Relaxed structures from a DFT study of an interstitial N2 molecule in amorphous In-Ga oxide (In:Ga = 1:5)

They can include metastable forms and reference structures, such as a clean host or a free molecule. Learned potentials proposed many of the starting structures, and made any amorphous part.

A periodic cell (Ga60In12N2O108), relaxed in r2SCAN:
182
Lattice="12.9771 0 0 0 12.9771 0 0 0 12.9771" pbc="T T T"
Ga 7.919 2.001 0.066
O 6.468 3.227 0.064
Ga 2.642 8.207 0.143
Ga 8.311 9.315 0.141
O 4.161 4.344 0.164
O 11.24 5.292 0.182
Ga 11.444 7.216 0.169
O 12.377 10.02 0.154
O 11.976 2.389 0.299
Ga 12.832 4.082 0.439
In 10.82 11.357 0.52
O 1.557 3.136 0.66
Ga 4.979 5.912 0.671
O 2.132 12.74 0.672
O 8.369 5.658 0.792
Ga 2.457 4.872 0.944
O 3.269 6.648 0.881
O 9.983 8.046 0.92
O 5.061 12.203 0.873
O 9.443 2.741 0.951
O 4.01 1.659 1.181
Ga 9.804 4.541 1.155
In 7.327 12.063 1.173
O 7.478 8.128 1.385
Ga 5.574 2.553 1.531
O 1.968 9.315 1.519
O 8.947 10.576 1.526
O 12.652 7.688 1.551
O 6.992 1.235 1.729
Ga 10.937 1.688 1.678
O 4.77 9.468 1.666
Ga 0.054 9.57 1.9
Ga 2.499 2.353 1.989
O 10.759 12.857 2.034
Ga 8.95 6.986 2.057
O 12.9 4.724 2.233
O 5.584 6.381 2.324
Ga 5.957 8.246 2.339
Ga 1.792 12.458 2.425
O 0.32 11.452 2.531
O 3.069 4.044 2.599
Ga 3.279 9.747 2.71
Ga 4.893 12.402 2.711
O 9.842 5.384 2.837
Ga 0.056 6.479 2.837
O 6.154 3.58 2.925
O 11.27 10.137 2.876
O 6.513 11.551 3.046
Ga 9.491 9.728 3.119
O 3.289 11.55 3.092
O 1.825 1.173 3.283
O 11.634 2.22 3.284
O 1.879 6.37 3.26
Ga 11.682 11.926 3.473
O 9.068 7.992 3.646
O 4.997 0.914 3.736
Ga 5.831 5.17 3.734
In 7.097 1.871 3.857
O 8.985 2.619 3.867
O 0.682 8.744 3.98
In 12.398 3.976 4.137
O 6.264 8.549 4.1
Ga 2.643 4.916 4.216
O 3.553 8.713 4.208
O 12.243 6.096 4.479
O 7.373 5.844 4.553
Ga 2.074 7.669 4.557
O 8.831 10.62 4.611
Ga 10.392 1.782 4.725
In 9.17 4.665 4.735
O 1.378 3.68 4.827
O 4.383 5.203 4.843
Ga 7.195 11.49 4.763
O 10.731 12.952 4.772
Ga 7.676 7.649 4.882
Ga 1.581 1.85 5.059
O 12.536 11.375 5.12
O 7.522 0.29 5.184
Ga 12.835 9.618 5.335
Ga 4.985 9.076 5.448
Ga 4.741 1.207 5.522
O 10.907 3.486 5.534
N 2.066 11.59 5.481
O 5.905 2.61 5.551
O 5.862 10.704 5.732
O 0.062 1.349 5.931
O 2.278 6.371 5.851
O 11.376 8.677 6.027
O 3.053 1.646 6.112
Ga 11.643 6.815 6.07
O 8.393 3.677 6.381
O 8.094 8.438 6.44
N 1.965 12.244 6.351
Ga 11.629 12.476 6.361
O 10.089 5.944 6.5
O 5.488 7.662 6.578
In 9.332 10.015 6.604
O 3.713 9.884 6.674
O 9.908 1.326 6.75
In 4.303 6.013 6.821
O 4.864 0.018 6.905
Ga 8.218 0.583 6.888
Ga 6.759 3.235 7.02
O 0.849 9.553 6.951
Ga 10.057 3.131 7.269
O 8.149 11.788 7.307
O 10.886 11.036 7.351
Ga 4.793 11.225 7.368
O 12.785 6.498 7.47
Ga 1.542 6.051 7.725
Ga 0.086 1.654 7.761
O 5.708 4.583 7.773
Ga 2.469 9.213 7.78
Ga 3.339 0.808 7.945
O 2.973 4.767 7.931
O 7.281 1.725 8.04
O 12.35 12.938 8.035
In 12.085 9.504 8.146
O 11.85 2.996 8.162
O 2.692 7.433 8.202
In 6.853 8.335 8.167
Ga 9.786 6.012 8.347
O 1.754 1.742 8.556
O 8.126 6.671 8.62
O 5.882 10.298 8.554
O 4.537 1.979 8.731
O 9.271 4.022 8.731
O 3.394 12.063 8.722
O 10.746 7.943 8.822
Ga 7.447 11.17 8.888
Ga 4.077 3.734 9.024
O 8.505 9.668 8.961
In 6.771 5.411 9.472
O 5.674 7.233 9.53
O 11.146 5.53 9.627
O 0.353 8.606 9.585
O 2.903 9.501 9.57
O 0.967 6.096 9.745
Ga 12.236 7.021 9.722
Ga 11.883 3.862 9.793
Ga 11.854 12.419 9.751
In 6.305 1.388 9.903
Ga 2.079 7.804 10.099
O 11.695 10.578 10.075
O 7.384 12.462 10.162
O 5.568 3.899 10.253
Ga 2.902 11.194 10.289
Ga 1.611 2.107 10.406
O 10.348 0.235 10.528
O 12.884 0.94 10.464
Ga 9.031 3.491 10.494
In 9.866 9.027 10.458
O 3.006 3.548 10.64
O 0.473 3.59 10.699
O 3.223 6.502 10.919
O 10.728 3.004 10.968
Ga 1.839 5.023 11.003
O 8.216 5.078 10.996
O 7.979 2.122 11.085
Ga 4.806 7.434 11.089
O 1.171 11.217 11.068
Ga 8.874 12.393 11.246
Ga 0.048 9.63 11.349
O 2.34 0.783 11.428
O 11.598 7.903 11.426
O 5.044 1.399 11.609
Ga 11.512 1.43 11.669
O 8.366 8.097 11.652
O 4.036 11.556 11.688
O 1.409 8.375 11.822
Ga 4.916 3.251 11.85
O 9.472 10.666 11.87
Ga 7.867 6.415 12.198
O 5.978 6.493 12.236
O 4.223 8.812 12.176
Ga 0.943 12.706 12.178
Ga 3.836 0.29 12.627
O 12.102 12.8 12.596
O 1.097 5.394 12.688
O 6.839 10.475 12.777
O 8.597 0.193 12.89
Ga 5.001 10.429 12.858

A periodic cell (Ga60In12N2O108), relaxed in HSE06:
182
Lattice="12.9771 0 0 0 12.9771 0 0 0 12.9771" pbc="T T T"
Ga 7.926 1.997 0.068
O 6.472 3.208 0.079
O 4.166 4.349 0.142
Ga 2.638 8.206 0.142
O 12.371 10.031 0.146
O 11.236 5.294 0.212
Ga 11.433 7.214 0.192
Ga 8.307 9.31 0.16
O 11.963 2.403 0.291
Ga 12.828 4.086 0.458
In 10.826 11.37 0.505
O 1.546 3.129 0.669
Ga 4.964 5.919 0.669
O 2.131 12.758 0.671
O 8.375 5.666 0.777
Ga 2.461 4.851 0.914
O 3.253 6.639 0.872
O 9.98 8.045 0.946
O 5.066 12.206 0.872
O 9.443 2.739 0.956
O 4.018 1.663 1.172
Ga 9.793 4.541 1.161
In 7.326 12.056 1.171
O 7.477 8.131 1.406
Ga 5.586 2.529 1.544
O 1.964 9.302 1.529
O 8.954 10.58 1.52
O 12.646 7.693 1.567
O 7 1.224 1.742
Ga 10.945 1.688 1.673
O 4.767 9.46 1.67
Ga 0.049 9.575 1.883
Ga 2.505 2.347 1.979
O 10.78 12.856 2.023
Ga 8.942 6.982 2.063
O 12.906 4.731 2.243
O 5.578 6.378 2.318
Ga 5.952 8.243 2.349
Ga 1.797 12.457 2.418
O 0.329 11.447 2.528
O 3.074 4.041 2.573
Ga 3.277 9.741 2.711
Ga 4.897 12.392 2.708
O 9.803 5.377 2.842
Ga 0.066 6.484 2.849
O 6.152 3.563 2.934
O 11.274 10.139 2.868
O 6.516 11.545 3.037
Ga 9.498 9.725 3.108
O 3.29 11.545 3.074
O 1.835 1.172 3.275
O 11.619 2.237 3.277
O 1.885 6.368 3.278
Ga 11.693 11.917 3.466
O 9.062 7.998 3.645
O 5.004 0.897 3.74
Ga 5.845 5.167 3.719
In 7.101 1.857 3.863
O 8.974 2.611 3.889
O 0.691 8.719 4.02
In 12.406 3.973 4.138
O 6.253 8.526 4.113
Ga 2.656 4.904 4.187
O 3.556 8.723 4.214
O 7.375 5.845 4.549
O 12.234 6.081 4.47
Ga 2.093 7.663 4.57
O 8.829 10.612 4.603
Ga 10.394 1.783 4.727
In 9.165 4.656 4.737
O 1.391 3.677 4.801
O 4.391 5.18 4.823
Ga 7.19 11.477 4.752
O 10.763 12.958 4.767
Ga 7.681 7.649 4.882
Ga 1.597 1.852 5.051
O 12.54 11.355 5.112
O 7.516 0.271 5.183
Ga 12.841 9.604 5.359
Ga 4.749 1.196 5.522
O 10.907 3.489 5.522
Ga 4.982 9.068 5.463
N 2.076 11.619 5.472
O 5.921 2.587 5.556
O 5.857 10.697 5.724
O 0.085 1.359 5.924
O 2.319 6.383 5.866
O 11.387 8.658 6.039
O 3.062 1.633 6.106
Ga 11.652 6.799 6.068
O 8.395 3.693 6.388
O 8.081 8.454 6.438
N 1.956 12.228 6.364
Ga 11.637 12.446 6.35
O 10.094 5.942 6.501
O 5.471 7.656 6.6
In 9.326 10.018 6.59
O 9.886 1.337 6.725
O 3.71 9.887 6.684
In 4.325 5.979 6.788
O 4.863 0.013 6.906
Ga 8.213 0.575 6.882
Ga 6.768 3.228 7.019
O 0.837 9.578 6.983
Ga 10.057 3.129 7.257
O 10.892 11.008 7.33
O 8.167 11.784 7.315
O 12.802 6.471 7.444
Ga 4.795 11.223 7.367
Ga 0.083 1.65 7.747
Ga 1.557 6.071 7.721
O 5.724 4.578 7.767
Ga 2.461 9.231 7.793
Ga 3.35 0.811 7.95
O 2.997 4.794 7.939
O 7.278 1.715 8.037
O 12.318 12.949 8.02
O 11.844 2.986 8.148
O 2.662 7.461 8.228
In 6.857 8.332 8.169
In 12.073 9.49 8.161
Ga 9.782 6.001 8.34
O 1.75 1.728 8.547
O 5.895 10.298 8.537
O 8.121 6.66 8.599
O 4.543 1.986 8.736
O 9.285 4.015 8.727
O 3.407 12.074 8.732
O 10.748 7.95 8.851
Ga 7.455 11.163 8.888
Ga 4.071 3.737 9.035
O 8.499 9.659 8.982
In 6.76 5.424 9.46
O 11.146 5.531 9.61
O 5.704 7.252 9.56
O 0.329 8.614 9.614
O 2.881 9.52 9.581
Ga 11.845 12.432 9.743
Ga 11.869 3.86 9.771
O 0.95 6.113 9.755
Ga 12.218 7.028 9.775
In 6.311 1.378 9.898
Ga 2.061 7.814 10.103
O 11.705 10.597 10.071
O 7.393 12.462 10.152
O 5.549 3.935 10.257
Ga 2.906 11.207 10.294
Ga 1.609 2.115 10.389
O 10.348 0.239 10.539
O 12.879 0.937 10.453
Ga 9.025 3.499 10.487
In 9.86 9.029 10.472
O 2.982 3.558 10.617
O 0.462 3.588 10.663
O 3.211 6.521 10.922
O 10.721 3.006 10.955
Ga 1.819 5.024 10.984
O 8.198 5.087 10.979
O 7.964 2.14 11.084
Ga 4.796 7.438 11.094
O 1.182 11.234 11.08
Ga 8.875 12.394 11.245
Ga 0.062 9.659 11.346
O 2.332 0.805 11.433
O 11.571 7.888 11.449
O 5.044 1.409 11.592
Ga 11.519 1.442 11.658
O 8.38 8.1 11.676
O 4.038 11.565 11.695
O 1.403 8.391 11.83
Ga 4.951 3.254 11.855
O 9.479 10.679 11.868
Ga 7.857 6.417 12.191
O 4.218 8.818 12.184
Ga 0.944 12.723 12.177
O 5.971 6.511 12.251
Ga 3.837 0.3 12.619
O 12.107 12.819 12.596
O 1.094 5.37 12.677
O 6.838 10.471 12.792
O 8.569 0.192 12.882
Ga 5.001 10.432 12.862
